Relaxed crystal structures

Zn4CO (P-3m1), relaxed in r2SCAN:
{"group": "P-3m1", "cell": {"a": 2.684, "c": 24.079}, "sites": [["Zn", "2c", 0, 0, 0.0487], ["Zn", "2c", 0, 0, 0.2538], ["Zn", "2d", "1/3", "2/3", 0.1635], ["Zn", "2d", "1/3", "2/3", 0.351], ["C", "2d", "1/3", "2/3", 0.5], ["O", "2d", "1/3", "2/3", 0.8956]]}

Zn4CO (P1), relaxed in r2SCAN:
{"group": "P1", "cell": {"a": 4.288, "b": 4.94, "c": 31.316, "alpha": 85.85, "beta": 92.06, "gamma": 89.85}, "sites": [["C", "1a", 0, 0.05, 0], ["C", "1a", 0.3331, 0.05, 0.0001], ["C", "1a", 0.4998, 0.3, 0.0001], ["C", "1a", 0.833, 0.3, 0], ["C", "1a", 0, 0.55, 0], ["C", "1a", 0.3331, 0.55, 0.0001], ["C", "1a", 0.4998, 0.8, 0], ["C", "1a", 0.8329, 0.8001, -0.0001], ["Zn", "1a", 0.0364, -0.0002, 0.1165], ["Zn", "1a", 0.0352, 0.4969, 0.1142], ["Zn", "1a", 0.5374, 0.2463, 0.1212], ["Zn", "1a", 0.5426, 0.7452, 0.1211], ["Zn", "1a", 0.2238, 0.1911, 0.2267], ["Zn", "1a", 0.2215, 0.709, 0.1924], ["Zn", "1a", 0.7209, 0.4518, 0.2013], ["Zn", "1a", 0.7207, 0.9565, 0.2004], ["Zn", "1a", -0.275, 0.1652, 0.2769], ["Zn", "1a", 0.0494, 0.6437, 0.2716], ["Zn", "1a", 0.378, 0.3591, 0.3315], ["Zn", "1a", 0.8914, 0.8476, 0.3372], ["O", "1a", 0.1522, 0.0916, 0.3716], ["O", "1a", 0.6375, 0.5861, 0.3716], ["Zn", "1a", 0.4049, 0.8227, 0.4078], ["Zn", "1a", -0.0962, 0.322, 0.4068], ["O", "1a", 0.6659, 0.056, 0.4434], ["O", "1a", 0.1618, 0.5558, 0.4433], ["Zn", "1a", -0.0782, 0.7885, 0.4792], ["Zn", "1a", 0.4247, 0.2905, 0.4788], ["O", "1a", 0.1835, 0.0232, 0.5149], ["O", "1a", 0.6822, 0.5224, 0.5157], ["Zn", "1a", 0.4371, 0.7575, 0.5508], ["Zn", "1a", -0.0527, 0.2555, 0.5507], ["O", "1a", 0.702, -0.01, 0.5866], ["O", "1a", 0.2019, 0.4892, 0.5883], ["Zn", "1a", -0.0844, 0.6922, 0.6234], ["Zn", "1a", 0.5073, 0.2539, 0.6234], ["Zn", "1a", 0.7282, 0.4428, 0.6893], ["Zn", "1a", 0.7287, 0.942, 0.6913], ["Zn", "1a", 0.2334, 0.1813, 0.7154], ["Zn", "1a", 0.2367, 0.6806, 0.7153], ["Zn", "1a", 0.2576, 0.3912, 0.8015], ["Zn", "1a", 0.2572, 0.8921, 0.7996], ["Zn", "1a", 0.7487, 0.1553, 0.774], ["Zn", "1a", 0.7521, 0.6525, 0.774], ["Zn", "1a", 0.7813, 0.3511, 0.8888], ["Zn", "1a", 0.7814, 0.8509, 0.8893], ["Zn", "1a", 0.2786, 0.1058, 0.8761], ["Zn", "1a", 0.2774, 0.608, 0.8761]]}

Zn4CO (P1), relaxed in r2SCAN:
{"group": "P1", "cell": {"a": 4.994, "b": 6.585, "c": 29.425, "alpha": 92.22, "beta": 92.83, "gamma": 80.86}, "sites": [["C", "1a", 0, 0, 0], ["C", "1a", 0.4998, -0.0004, -0.0007], ["C", "1a", 0.1669, 0.3331, -0.0005], ["C", "1a", 0.6662, 0.333, -0.0006], ["C", "1a", 0.3336, 0.6662, -0.0006], ["C", "1a", 0.8329, 0.6665, -0.0001], ["C", "1a", 0.2232, 0.1111, -0.0005], ["C", "1a", 0.7225, 0.1111, -0.0004], ["C", "1a", 0.3896, 0.4444, -0.0008], ["C", "1a", 0.8894, 0.4443, -0.0002], ["C", "1a", 0.5561, 0.7777, -0.0005], ["C", "1a", 0.0564, 0.7776, 0], ["Zn", "1a", 0.1027, -0.0826, 0.1086], ["Zn", "1a", 0.1021, 0.4177, 0.1102], ["O", "1a", 0.4667, 0.9318, 0.101], ["O", "1a", 0.4654, 0.4319, 0.1017], ["Zn", "1a", 0.5784, 0.1708, 0.1302], ["Zn", "1a", 0.5785, 0.6719, 0.13], ["O", "1a", 0.9699, 0.1888, 0.1335], ["O", "1a", 0.9694, 0.6917, 0.1333], ["Zn", "1a", 0.0998, 0.1816, 0.1988], ["Zn", "1a", 0.0994, 0.6873, 0.1985], ["O", "1a", 0.4909, 0.1957, 0.197], ["O", "1a", 0.4904, 0.6973, 0.1967], ["Zn", "1a", 0.604, -0.0624, 0.2291], ["Zn", "1a", 0.6026, 0.4387, 0.2287], ["O", "1a", 0.9983, -0.0478, 0.2307], ["O", "1a", 0.9963, 0.4527, 0.2283], ["Zn", "1a", 0.1214, -0.0509, 0.2957], ["Zn", "1a", 0.1224, 0.448, 0.292], ["O", "1a", 0.5161, -0.0431, 0.2943], ["O", "1a", 0.5169, 0.461, 0.2942], ["Zn", "1a", 0.62, 0.2008, 0.3267], ["Zn", "1a", 0.6329, 0.7027, 0.3283], ["O", "1a", 1.0156, 0.2212, 0.3236], ["O", "1a", 1.0295, 0.711, 0.3253], ["Zn", "1a", 0.2607, -0.0277, 0.4326], ["Zn", "1a", 0.7588, -0.0281, 0.4063], ["Zn", "1a", 0.4536, 0.3062, 0.4181], ["Zn", "1a", 0.9778, 0.2837, 0.3913], ["Zn", "1a", 0.6329, 0.6311, 0.4154], ["Zn", "1a", 0.1349, 0.6428, 0.3904], ["Zn", "1a", 0.588, 0.1036, 0.4966], ["Zn", "1a", 1.0827, 0.1, 0.524], ["Zn", "1a", 0.7795, 0.4224, 0.4875], ["Zn", "1a", 0.2601, 0.4396, 0.5159], ["Zn", "1a", 0.9552, 0.7634, 0.4828], ["Zn", "1a", 0.4512, 0.7613, 0.5066], ["Zn", "1a", 0.2617, -0.1007, 0.603], ["Zn", "1a", 0.7686, -0.1014, 0.574], ["Zn", "1a", 0.403, 0.2363, 0.5902], ["Zn", "1a", 0.8963, 0.2362, 0.617], ["Zn", "1a", 0.5893, 0.5613, 0.582], ["Zn", "1a", 0.0739, 0.5756, 0.6094], ["Zn", "1a", 0.5868, 0.0336, 0.6682], ["Zn", "1a", 1.0801, 0.0348, 0.696], ["Zn", "1a", 0.7189, 0.3697, 0.7099], ["Zn", "1a", 0.2209, 0.3718, 0.6833], ["Zn", "1a", 0.8946, 0.7093, 0.7049], ["Zn", "1a", 0.4085, 0.6961, 0.6772], ["Zn", "1a", 0.2133, -0.153, 0.773], ["Zn", "1a", 0.7067, -0.144, 0.7931], ["Zn", "1a", 0.3898, 0.1823, 0.7629], ["Zn", "1a", 0.8905, 0.1821, 0.7914], ["Zn", "1a", 0.54, 0.516, 0.794], ["Zn", "1a", 0.0432, 0.5173, 0.7847], ["Zn", "1a", 0.4777, -0.0145, 0.8814], ["Zn", "1a", 0.9761, -0.0186, 0.8688], ["Zn", "1a", 0.647, 0.3169, 0.8816], ["Zn", "1a", 0.1438, 0.3169, 0.8713], ["Zn", "1a", 0.8087, 0.6478, 0.8737], ["Zn", "1a", 0.3092, 0.652, 0.8789]]}

Zn4CO (R3m), relaxed in r2SCAN:
{"group": "R3m", "cell": {"a": 3.422, "c": 26.574}, "sites": [["O", "3a", 0, 0, 0], ["Zn", "3a", 0, 0, 0.1057], ["Zn", "3a", 0, 0, 0.6941], ["C", "3a", 0, 0, 0.7706], ["Zn", "3a", 0, 0, 0.8435], ["Zn", "3a", 0, 0, 0.9296]]}

Zn4CO (Pm), relaxed in r2SCAN:
{"group": "Pm", "cell": {"a": 5.052, "b": 3.254, "c": 56.966, "beta": 90.18}, "sites": [["Zn", "1a", 0, 0, 0], ["Zn", "1a", 0.0005, 0, 0.2583], ["Zn", "1a", 0.0017, 0, 0.0604], ["Zn", "1a", 0.0082, 0, 0.1986], ["Zn", "1a", 0.1483, 0, 0.5798], ["Zn", "1a", 0.1488, 0, 0.3778], ["Zn", "1a", 0.1498, 0, 0.478], ["Zn", "1a", 0.2419, 0, 0.7758], ["Zn", "1a", 0.2533, 0, 0.0995], ["Zn", "1a", 0.2553, 0, 0.1594], ["Zn", "1a", 0.493, 0, 0.8152], ["Zn", "1a", 0.4954, 0, 0.8759], ["Zn", "1a", 0.4973, 0, 0.9378], ["Zn", "1a", 0.4996, 0, 1], ["Zn", "1a", 0.5022, 0, 0.0604], ["Zn", "1a", 0.5054, 0, 0.1985], ["Zn", "1a", 0.5171, 0, 0.2597], ["Zn", "1a", 0.6451, 0, 0.5419], ["Zn", "1a", 0.649, 0, 0.4438], ["Zn", "1a", 0.6501, 0, 0.3444], ["Zn", "1a", 0.7419, 0, 0.7758], ["Zn", "1a", 0.7533, 0, 0.0998], ["Zn", "1a", 0.7555, 0, 0.1592], ["Zn", "1a", 0.9936, 0, 0.8152], ["Zn", "1a", 0.9955, 0, 0.8758], ["Zn", "1a", 0.998, 0, 0.9378], ["Zn", "1b", 0.0046, 0.5, 0.1295], ["Zn", "1b", 0.1485, 0.5, 0.5285], ["Zn", "1b", 0.1497, 0.5, 0.4278], ["Zn", "1b", 0.1576, 0.5, 0.3275], ["Zn", "1b", 0.2444, 0.5, 0.8452], ["Zn", "1b", 0.2465, 0.5, 0.9066], ["Zn", "1b", 0.2487, 0.5, 0.969], ["Zn", "1b", 0.2509, 0.5, 0.0308], ["Zn", "1b", 0.2526, 0.5, 0.2849], ["Zn", "1b", 0.2587, 0.5, 0.2286], ["Zn", "1b", 0.4907, 0.5, 0.7464], ["Zn", "1b", 0.5041, 0.5, 0.1296], ["Zn", "1b", 0.6479, 0.5, 0.4931], ["Zn", "1b", 0.6491, 0.5, 0.3942], ["Zn", "1b", 0.6862, 0.5, 0.592], ["Zn", "1b", 0.7444, 0.5, 0.8452], ["Zn", "1b", 0.7466, 0.5, 0.9068], ["Zn", "1b", 0.7486, 0.5, 0.2934], ["Zn", "1b", 0.7488, 0.5, 0.9689], ["Zn", "1b", 0.7509, 0.5, 0.0307], ["Zn", "1b", 0.7567, 0.5, 0.228], ["Zn", "1b", 0.991, 0.5, 0.7464], ["C", "1b", 0.2377, 0.5, 0.6249], ["C", "1b", 0.238, 0.5, 0.6744], ["C", "1b", 0.239, 0.5, 0.6997], ["C", "1b", 0.4867, 0.5, 0.6623], ["C", "1b", 0.489, 0.5, 0.6371], ["C", "1b", 0.4898, 0.5, 0.7117], ["C", "1b", 0.7357, 0.5, 0.6251], ["C", "1b", 0.7387, 0.5, 0.6743], ["C", "1b", 0.7395, 0.5, 0.6996], ["C", "1b", 0.9851, 0.5, 0.6368], ["C", "1b", 0.9891, 0.5, 0.6621], ["C", "1b", 0.9895, 0.5, 0.7117], ["O", "1a", 0.2568, 0, 0.5468], ["O", "1a", 0.258, 0, 0.4449], ["O", "1a", 0.2592, 0, 0.3447], ["O", "1a", 0.7583, 0, 0.3776], ["O", "1a", 0.7592, 0, 0.477], ["O", "1a", 0.7634, 0, 0.5742], ["O", "1b", 0.246, 0.5, 0.6003], ["O", "1b", 0.2573, 0.5, 0.4954], ["O", "1b", 0.258, 0.5, 0.3947], ["O", "1b", 0.7588, 0.5, 0.4274], ["O", "1b", 0.7597, 0.5, 0.5262], ["O", "1b", 0.7631, 0.5, 0.3283]]}

Zn4CO (P1), relaxed in r2SCAN:
{"group": "P1", "cell": {"a": 4.303, "b": 4.985, "c": 29.896, "alpha": 88.39, "beta": 90.77, "gamma": 89.84}, "sites": [["C", "1a", 0, 0.05, 0], ["C", "1a", 0.3332, 0.0497, -0.0001], ["C", "1a", 0.5005, 0.2996, 0.0005], ["C", "1a", 0.8343, 0.3001, 0.0002], ["C", "1a", -0.0009, 0.5507, 0.0002], ["C", "1a", 0.3331, 0.5511, 0.0005], ["C", "1a", 0.5002, 0.8012, -0.0001], ["C", "1a", 0.8334, 0.8009, 0], ["Zn", "1a", 0.4268, 0.4084, 0.0867], ["O", "1a", 0.1647, 0.1549, 0.1076], ["O", "1a", 0.6923, 0.6555, 0.1075], ["Zn", "1a", 0.4317, 0.8993, 0.1411], ["Zn", "1a", -0.0679, 0.399, 0.1461], ["O", "1a", 0.68, 0.1401, 0.182], ["O", "1a", 0.191, 0.6453, 0.1821], ["Zn", "1a", -0.0601, 0.888, 0.2176], ["Zn", "1a", 0.4379, 0.3853, 0.2183], ["O", "1a", 0.1914, 0.1302, 0.2566], ["O", "1a", 0.6936, 0.6301, 0.256], ["Zn", "1a", 0.4477, 0.8707, 0.2921], ["Zn", "1a", -0.0558, 0.3775, 0.2923], ["O", "1a", 0.7006, 0.1163, 0.3297], ["O", "1a", 0.198, 0.6189, 0.3322], ["Zn", "1a", 0.0014, 0.9012, 0.3683], ["Zn", "1a", 0.4115, 0.3275, 0.3668], ["Zn", "1a", 0.9503, 0.259, 0.4302], ["Zn", "1a", 0.9528, 0.7509, 0.4633], ["Zn", "1a", 0.4455, -0.0215, 0.4309], ["Zn", "1a", 0.2349, 0.148, 0.5109], ["Zn", "1a", 0.4567, 0.4904, 0.4512], ["Zn", "1a", 0.7339, 0.429, 0.5303], ["Zn", "1a", 0.7474, 0.9211, 0.5401], ["Zn", "1a", 0.2462, 0.3712, 0.5897], ["Zn", "1a", 0.2603, 0.8723, 0.5935], ["Zn", "1a", 0.7659, 0.1184, 0.6268], ["Zn", "1a", 0.7571, 0.6162, 0.6157], ["Zn", "1a", 0.2884, 0.1063, 0.6831], ["Zn", "1a", 0.2916, 0.6066, 0.6812], ["Zn", "1a", 0.796, 0.3537, 0.7076], ["Zn", "1a", 0.7974, 0.8503, 0.7082], ["Zn", "1a", 0.1514, 0.3377, 0.7944], ["Zn", "1a", 0.1518, 0.8371, 0.7941], ["Zn", "1a", 0.6487, 0.0889, 0.7869], ["Zn", "1a", 0.6478, 0.5891, 0.7834], ["Zn", "1a", 0.3174, 0.0713, 0.8785], ["Zn", "1a", 0.3178, 0.571, 0.8802], ["Zn", "1a", 0.8155, 0.3218, 0.8752], ["Zn", "1a", 0.8151, 0.8216, 0.8752]]}

Zn4CO (P21), relaxed in r2SCAN:
{"group": "P2_1", "cell": {"a": 4.907, "b": 4.33, "c": 30.921, "beta": 90.38}, "sites": [["O", "2a", 0.2467, 0.036, -0.0005], ["Zn", "2a", 0.4986, 0.284, 0.0354], ["Zn", "2a", 0.0041, 0.7888, 0.0369], ["O", "2a", 0.749, 0.0395, 0.0726], ["O", "2a", 0.2574, 0.5328, 0.0722], ["Zn", "2a", -0.0143, 0.3082, 0.1083], ["Zn", "2a", 0.512, 0.7792, 0.109], ["O", "2a", 0.2196, 0, 0.1383], ["Zn", "2a", 0.2762, 0.2513, 0.1913], ["Zn", "2a", -0.0489, 0.7265, 0.1689], ["Zn", "2a", 0.7717, 0.24, 0.209], ["Zn", "2a", 0.5046, 0.7368, 0.2201], ["Zn", "2a", 0.3406, 0.5049, 0.3019], ["Zn", "2a", 0.8508, 0.5024, 0.2875], ["Zn", "2a", 0.1098, 0.0002, 0.268], ["Zn", "2a", 0.6091, 0.0036, 0.3005], ["Zn", "2a", 0.6201, 0.3376, 0.3741], ["Zn", "2a", 1.118, 0.3343, 0.3824], ["Zn", "2a", 0.3692, 0.8372, 0.3807], ["Zn", "2a", 0.8687, 0.8341, 0.384], ["C", "2a", 0.1251, -0.0074, 0.5], ["C", "2a", 0.125, 0.3252, 0.5], ["C", "2a", 0.6249, -0.0072, 0.5], ["C", "2a", 0.625, 0.3252, 0.5]]}

Zn4CO (P21), relaxed in r2SCAN:
{"group": "P2_1", "cell": {"a": 4.811, "b": 4.251, "c": 32.973, "beta": 92.07}, "sites": [["Zn", "2a", 0.2512, 0.9085, 0.0002], ["O", "2a", 0.51, 0.159, 0.0351], ["O", "2a", 1.0073, 0.6581, 0.0348], ["Zn", "2a", 0.2655, 0.4097, 0.0697], ["Zn", "2a", 0.7688, 0.9073, 0.07], ["O", "2a", 0.5207, 0.6622, 0.1047], ["O", "2a", 0.0309, 0.1552, 0.1051], ["Zn", "2a", 0.304, 0.936, 0.1426], ["Zn", "2a", 0.7654, 0.3906, 0.1382], ["Zn", "2a", 0.6327, 0.1242, 0.1996], ["Zn", "2a", 0.1753, 0.1356, 0.2417], ["Zn", "2a", 0.4836, 0.6303, 0.2404], ["Zn", "2a", 0.9827, 0.6392, 0.2019], ["Zn", "2a", 0.7049, 0.134, 0.2802], ["Zn", "2a", 1.0348, 0.6355, 0.2871], ["Zn", "2a", 0.534, 0.6359, 0.3199], ["Zn", "2a", 0.767, 0.1299, 0.365], ["Zn", "2a", 0.2743, 0.1298, 0.3912], ["Zn", "2a", 0.5487, 0.6297, 0.397], ["Zn", "2a", 0.0514, 0.63, 0.3665], ["C", "2a", 0.1249, 0.2643, 0.5], ["C", "2a", 0.125, 0.5965, 0.5001], ["C", "2a", 0.6252, 0.264, 0.4999], ["C", "2a", 0.625, 0.5964, 0.4999]]}

Zn4CO (P1), relaxed in r2SCAN:
{"group": "P1", "cell": {"a": 4.989, "b": 6.518, "c": 30.421, "alpha": 92.96, "beta": 93.8, "gamma": 80.53}, "sites": [["C", "1a", 0, 0, 0], ["C", "1a", 0.5002, 0, 0], ["C", "1a", 0.1667, 0.3334, -0.0001], ["C", "1a", 0.6668, 0.3333, 0], ["C", "1a", 0.3334, 0.6668, -0.0001], ["C", "1a", 0.8334, 0.6667, -0.0001], ["C", "1a", 0.2231, 0.111, -0.0001], ["C", "1a", 0.7231, 0.111, 0], ["C", "1a", 0.3898, 0.4443, -0.0002], ["C", "1a", 0.8897, 0.4444, 0], ["C", "1a", 0.5565, 0.7778, -0.0001], ["C", "1a", 0.0563, 0.7777, -0.0001], ["Zn", "1a", 0.5389, 0.7778, 0.5471], ["Zn", "1a", 0.5392, 0.2803, 0.5468], ["O", "1a", 0.9319, 0.7956, 0.546], ["O", "1a", 0.9324, 0.2968, 0.5467], ["Zn", "1a", 0.0611, 0.7924, 0.6076], ["Zn", "1a", 0.0614, 0.2935, 0.6085], ["O", "1a", 0.4572, 0.8052, 0.6097], ["O", "1a", 0.4563, 0.3051, 0.609], ["Zn", "1a", 0.5721, 0.0512, 0.645], ["Zn", "1a", 0.5664, 0.5473, 0.6435], ["O", "1a", 0.9601, 0.0614, 0.6402], ["O", "1a", 0.9625, 0.5638, 0.6403], ["Zn", "1a", 0.5189, 0.3252, 0.7167], ["Zn", "1a", 0.5224, 0.7413, 0.7197], ["Zn", "1a", 1.1778, 0.0565, 0.696], ["Zn", "1a", 1.0595, 0.603, 0.7032], ["Zn", "1a", 0.0547, 0.2959, 0.7634], ["Zn", "1a", 0.6017, 0.2794, 0.8011], ["Zn", "1a", 0.2484, 0.6142, 0.7925], ["Zn", "1a", 0.7523, 0.629, 0.7976], ["Zn", "1a", 0.8909, -0.0579, 0.7593], ["Zn", "1a", 0.3873, -0.0329, 0.7967], ["Zn", "1a", 0.3422, 0.4252, 0.887], ["Zn", "1a", 0.8389, 0.4222, 0.8774], ["Zn", "1a", 0.5039, 0.7536, 0.876], ["Zn", "1a", 0.0055, 0.7574, 0.8723], ["Zn", "1a", 0.1733, 0.091, 0.884], ["Zn", "1a", 0.6676, 0.0878, 0.8748], ["Zn", "1a", 0.0236, 0.028, 0.5136], ["Zn", "1a", 0.0261, 0.5256, 0.5134], ["O", "1a", 0.4191, 0.0361, 0.5156], ["O", "1a", 0.4211, 0.5359, 0.5143], ["Zn", "1a", 0.5007, 0.0077, 0.454], ["Zn", "1a", 0.5042, 0.5058, 0.452], ["O", "1a", 0.8934, 0.037, 0.4515], ["O", "1a", 0.8959, 0.533, 0.4514], ["Zn", "1a", -0.0152, 0.2702, 0.4145], ["Zn", "1a", -0.0252, 0.7675, 0.4171], ["O", "1a", 0.3792, 0.2617, 0.4208], ["O", "1a", 0.3742, 0.7651, 0.4218], ["Zn", "1a", 0.8457, 0.4162, 0.3334], ["Zn", "1a", 0.9638, 0.7819, 0.3317], ["Zn", "1a", 0.5713, 0.1864, 0.3665], ["Zn", "1a", 0.4873, 0.7791, 0.3617], ["Zn", "1a", 0.311, 0.4397, 0.3041], ["Zn", "1a", 0.5663, 0.7093, 0.2784], ["Zn", "1a", 0.1946, 0.07, 0.3117], ["Zn", "1a", 0.6894, 0.0834, 0.2827], ["Zn", "1a", 0.5106, 0.2674, 0.2047], ["Zn", "1a", 1.013, 0.2741, 0.2377], ["Zn", "1a", 0.6955, 0.5874, 0.1974], ["Zn", "1a", 0.1905, 0.5976, 0.2193], ["Zn", "1a", 0.356, -0.0631, 0.2146], ["Zn", "1a", 0.8624, -0.0672, 0.2025], ["Zn", "1a", 0.7202, 0.3558, 0.122], ["Zn", "1a", 0.2222, 0.3591, 0.1213], ["Zn", "1a", 0.891, 0.691, 0.123], ["Zn", "1a", 0.3851, 0.6896, 0.1138], ["Zn", "1a", 0.5531, 0.0225, 0.1272], ["Zn", "1a", 1.0555, 0.0255, 0.1224]]}

Zn4CO (P1), relaxed in r2SCAN:
{"group": "P1", "cell": {"a": 4.325, "b": 4.929, "c": 30.77, "alpha": 91.82, "beta": 85.17, "gamma": 89.76}, "sites": [["C", "1a", 0, 0.05, 0], ["C", "1a", 0.3328, 0.0501, 0], ["C", "1a", 0.5, 0.3, 0], ["C", "1a", 0.8328, 0.3001, 0], ["C", "1a", -0.0001, 0.5501, 0], ["C", "1a", 0.3328, 0.5502, 0.0001], ["C", "1a", 0.5001, 0.8001, 0], ["C", "1a", 0.8329, 0.8002, -0.0001], ["Zn", "1a", 0.2628, 0.0669, 0.1225], ["Zn", "1a", 0.2697, 0.5649, 0.1142], ["Zn", "1a", 0.7654, 0.3145, 0.1182], ["Zn", "1a", 0.7638, 0.8146, 0.123], ["Zn", "1a", -0.1085, 0.0783, 0.2044], ["Zn", "1a", -0.1096, 0.567, 0.1989], ["Zn", "1a", 0.3723, 0.3365, 0.2254], ["Zn", "1a", 0.394, 0.8279, 0.2002], ["Zn", "1a", 0.0573, 0.2394, 0.3159], ["Zn", "1a", 0.0796, 0.7311, 0.2765], ["Zn", "1a", 0.5624, 0.5356, 0.314], ["Zn", "1a", 0.5787, 0.0142, 0.282], ["Zn", "1a", 0.5163, 0.1163, 0.3654], ["Zn", "1a", 1.0528, 0.7303, 0.3623], ["Zn", "1a", 0.2625, 0.4417, 0.4242], ["Zn", "1a", 0.7592, -0.0572, 0.4279], ["O", "1a", -0.0109, 0.2032, 0.4633], ["O", "1a", 0.4846, 0.6954, 0.4633], ["Zn", "1a", 0.2154, -0.0431, 0.4995], ["Zn", "1a", 0.7149, 0.4564, 0.4998], ["O", "1a", 0.4432, 0.2131, 0.5362], ["O", "1a", -0.0569, 0.7149, 0.5362], ["Zn", "1a", 0.6704, -0.0294, 0.5725], ["Zn", "1a", 0.1725, 0.472, 0.5723], ["O", "1a", -0.1003, 0.2289, 0.609], ["O", "1a", 0.399, 0.7285, 0.6094], ["Zn", "1a", 0.1245, -0.013, 0.6451], ["Zn", "1a", 0.631, 0.4849, 0.6451], ["O", "1a", 0.3556, 0.2434, 0.6822], ["O", "1a", -0.1448, 0.7435, 0.6826], ["Zn", "1a", 0.5415, 0.9699, 0.7185], ["Zn", "1a", 0.1245, 0.5303, 0.7186], ["Zn", "1a", 0.2957, 0.7627, 0.7862], ["Zn", "1a", 0.2918, 0.2644, 0.7924], ["Zn", "1a", -0.2138, 0.5152, 0.7997], ["Zn", "1a", -0.2116, 0.0156, 0.8003], ["Zn", "1a", -0.0892, 0.7808, 0.8793], ["Zn", "1a", -0.0897, 0.2808, 0.8782], ["Zn", "1a", 0.4066, 0.5312, 0.8819], ["Zn", "1a", 0.407, 0.0314, 0.8816]]}
